Relaxed structures: P-3m1 Ni2In3(0001) on R-3c LaAlO3(01-12)

5 cells of Ni2In3(0001) on 3 of LaAlO3(01-12), with [1-100] along [2-201]; the film is strained by +3.6% and −0.3% in the plane and −0.5% along its normal. The learned potential PET-MAD placed the film on the substrate, for up to three pairs of terminations. DFT then relaxed up to 6 Å on each side of the interface, with the rest of the substrate held and the rest of the film rigid, and the same atoms of each slab alone.

The strained slab of P-3m1 Ni2In3(0001) alone (45 In and 30 Ni atoms), relaxed in r2SCAN+rVV10:
75
Lattice="5.3394 5.3496 0 -10.6788 5.3496 0 0 0 28" pbc="T T F"
In -2.279 2.143 6.928
In 1.992 3.213 6.928
In -5.483 5.353 6.928
In -1.211 6.423 6.928
In -4.415 9.633 6.928
Ni 0.228 1.449 7.994
Ni -2.975 4.659 7.994
Ni 1.296 5.729 7.994
Ni -6.179 7.868 7.994
Ni -1.907 8.938 7.994
In -4.771 2.86 8.69
In -0.499 3.93 8.69
In 3.772 5 8.69
In -7.975 6.07 8.69
In -3.703 7.14 8.69
Ni -2.288 2.139 9.556
Ni 1.984 3.208 9.556
Ni -5.492 5.348 9.556
Ni -1.22 6.418 9.556
Ni -4.424 9.628 9.556
In 0.204 1.421 10.591
In -3 4.63 10.591
In 1.272 5.7 10.591
In -6.204 7.84 10.591
In -1.932 8.91 10.591
In -2.258 2.175 12.143
In 2.014 3.245 12.143
In -5.462 5.385 12.143
In -1.19 6.454 12.143
In -4.394 9.664 12.143
Ni 0.233 1.458 13.266
Ni -2.971 4.667 13.266
Ni 1.301 5.737 13.266
Ni -6.175 7.877 13.266
Ni -1.903 8.947 13.266
In -4.761 2.873 13.998
In -0.49 3.943 13.998
In 3.782 5.013 13.998
In -7.965 6.083 13.998
In -3.693 7.152 13.998
Ni -2.279 2.149 14.734
Ni 1.993 3.219 14.734
Ni -5.482 5.359 14.734
Ni -1.211 6.429 14.734
Ni -4.415 9.639 14.734
In 0.209 1.434 15.857
In -2.995 4.644 15.857
In 1.277 5.714 15.857
In -6.198 7.854 15.857
In -1.927 8.924 15.857
In -2.247 2.185 17.386
In 2.024 3.255 17.386
In -5.451 5.394 17.386
In -1.179 6.464 17.386
In -4.383 9.674 17.386
Ni 0.246 1.466 18.43
Ni -2.957 4.676 18.43
Ni 1.314 5.745 18.43
Ni -6.161 7.885 18.43
Ni -1.89 8.955 18.43
In -4.747 2.881 19.283
In -0.475 3.951 19.283
In 3.797 5.02 19.283
In -7.95 6.09 19.283
In -3.679 7.16 19.283
Ni -2.266 2.151 19.966
Ni 2.005 3.221 19.966
Ni -5.47 5.36 19.966
Ni -1.198 6.43 19.966
Ni -4.402 9.64 19.966
In 0.246 1.46 21.05
In -2.958 4.67 21.05
In 1.314 5.74 21.05
In -6.161 7.879 21.05
In -1.89 8.949 21.05
